Relaxed surfaces of Ti2NbC (C2/m)

Miller indices refer to the conventional cell with roughly a = 5.2 Å, b = 3.1 Å, c = 7.5 Å, beta = 103.8°. A slab's termination, or an adsorbate's site, needn't be the most stable one. Unless it was free, the lattice is the bulk crystal's, which may come from another functional.

A (001) slab (2 C, 2 Nb and 4 Ti atoms), relaxed in r2SCAN with the first 3 atoms held:
8
Lattice="2.9856 0 0 -1.4193 2.6267 0 0 0 26.9007" pbc="T T F"
C 2.201 0.468 11.034
Ti -0.734 2.218 12.222
Nb 1.417 0.936 14.678
Nb -1.351 2.586 7.435
Ti 0.738 1.34 9.829
Ti -0.782 2.247 17.112
C 0.69 1.369 18.344
Ti 2.166 0.489 19.452

A (101) slab (7 C, 7 Nb and 14 Ti atoms), relaxed in r2SCAN:
28
Lattice="3.0582 0 0 0 10.0748 0 0 0 26.3167" pbc="T T F"
Ti 0 0.066 7.319
C 1.529 1.468 7.337
Ti 0 2.865 7.759
Nb 0 5.921 8.13
Ti 1.529 8.283 9.192
C 0 9.742 9.32
Ti 1.529 1.141 9.503
Nb 1.529 4.426 9.727
Ti 0 6.566 11.087
C 1.529 8.026 11.256
Nb 0 2.81 11.401
Ti 0 9.479 11.407
Ti 1.529 4.811 12.996
Nb 1.529 1.223 13.158
C 0 6.26 13.158
Ti 1.529 7.71 13.32
Ti 0 3.042 14.909
Nb 0 9.71 14.916
C 1.529 4.495 15.06
Ti 0 5.955 15.23
Nb 1.529 8.095 16.589
Ti 1.529 1.305 16.814
C 0 2.778 16.997
Ti 1.529 4.238 17.124
Nb 0 6.599 18.186
Ti 0 9.656 18.557
C 1.529 0.978 18.98
Ti 0 2.38 18.998

A (11-2) slab (7 C, 7 Nb and 14 Ti atoms), relaxed in r2SCAN:
28
Lattice="2.9856 0 0 -1.2695 8.4714 0 0 0 28.6364" pbc="T T F"
Ti 0.831 2.851 7.433
C -0.636 4.289 7.4
Ti 0.88 5.707 7.669
Nb 2.366 0.289 7.915
Ti -0.596 4.143 9.604
C 0.917 5.618 9.738
Nb 1.325 1.506 9.936
Ti -0.569 7.081 9.886
Ti 0.968 5.49 11.844
C -0.5 6.955 12.017
Nb 0.159 2.765 12.14
Ti 1.02 8.41 12.219
Ti -0.441 6.788 14.138
Nb 1.713 4.016 14.318
C 1.078 8.252 14.318
Ti 0.882 1.244 14.499
Ti 1.137 8.094 16.417
Nb 0.282 5.268 16.496
C 0.941 1.078 16.62
Ti 2.458 2.543 16.792
Nb -0.884 6.527 18.701
Ti 1.01 0.952 18.751
C 2.509 2.415 18.898
Ti 1.037 3.889 19.032
Nb 1.061 7.744 20.721
Ti 2.546 2.325 20.967
C 1.077 3.743 21.236
Ti -0.39 5.181 21.203

A (201) slab (14 C, 14 Nb and 28 Ti atoms), relaxed in r2SCAN:
56
Lattice="3.0582 0 0 0 17.0182 0 0 0 30.1553" pbc="T T F"
C 1.529 11.904 8.217
C 0 3.567 8.286
Ti 0 13.359 8.31
Nb 0 16.298 8.251
Ti 1.529 4.989 8.423
Ti 1.529 2.136 8.536
Ti 0 10.521 8.525
Nb 0 7.11 9.621
Nb 1.529 15.237 10.12
Ti 1.529 12.11 10.39
Ti 0 3.715 10.475
C 1.529 2.225 10.591
C 0 10.674 10.577
Ti 0 0.785 10.728
Ti 1.529 9.232 10.774
Nb 1.529 5.811 11.751
Nb 0 14.049 12.126
Ti 1.529 2.379 12.679
Ti 0 10.864 12.661
C 0 0.924 12.837
C 1.529 9.42 12.847
Ti 0 7.966 12.996
Ti 1.529 16.493 13.002
Nb 0 4.572 13.873
Nb 1.529 12.895 14.189
Ti 0 1.081 14.925
Ti 1.529 9.578 14.927
C 0 8.132 15.078
C 1.529 16.641 15.078
Ti 1.529 6.686 15.229
Ti 0 15.182 15.23
Nb 1.529 3.369 15.967
Nb 0 11.692 16.283
Ti 0 8.298 17.159
Ti 1.529 16.789 17.154
C 1.529 6.844 17.308
C 0 15.34 17.319
Ti 0 5.4 17.494
Ti 1.529 13.884 17.476
Nb 0 2.215 18.03
Nb 1.529 10.452 18.404
Ti 1.529 7.031 19.382
Ti 0 15.478 19.428
C 0 5.59 19.578
C 1.529 14.039 19.565
Ti 0 12.549 19.681
Ti 1.529 4.154 19.765
Nb 1.529 1.027 20.035
Nb 0 9.154 20.534
Ti 0 5.743 21.63
Ti 1.529 14.128 21.619
Ti 1.529 11.275 21.733
Ti 0 2.904 21.845
C 1.529 4.36 21.938
C 0 12.697 21.87
Nb 0 16.984 21.904

A (11-3) slab (7 C, 7 Nb and 14 Ti atoms), relaxed in r2SCAN with the first 10 atoms held:
28
Lattice="2.9856 0 0 0.2967 10.0671 0 0 0 27.326" pbc="T T F"
C 0.932 5.939 11.378
Ti 2.401 4.475 11.563
Nb 1.566 1.812 12.329
Ti 1.028 9.216 13.095
C 2.498 7.751 13.28
Ti 0.982 6.287 13.465
Nb 0.147 3.624 14.231
Ti 2.298 0.961 14.997
C 1.078 9.563 15.182
Ti 2.548 8.099 15.367
Ti 2.325 3.702 7.439
C 0.811 2.301 7.496
Ti 2.28 0.886 7.884
Nb 1.585 8.446 8.751
Ti 0.886 5.609 9.327
C 2.359 4.166 9.437
Ti 0.849 2.673 9.678
Nb 2.943 0.069 10.479
Ti 2.429 7.41 11.182
Nb 1.986 5.242 16.043
Ti 0.841 2.795 16.962
C 2.322 1.334 17.077
Ti 1.117 9.95 17.255
Nb 0.851 6.83 17.751
Ti 2.361 4.429 18.917
Ti 2.332 1.568 19.134
C 0.854 3.028 19.172
Nb 2.668 8.416 19.263
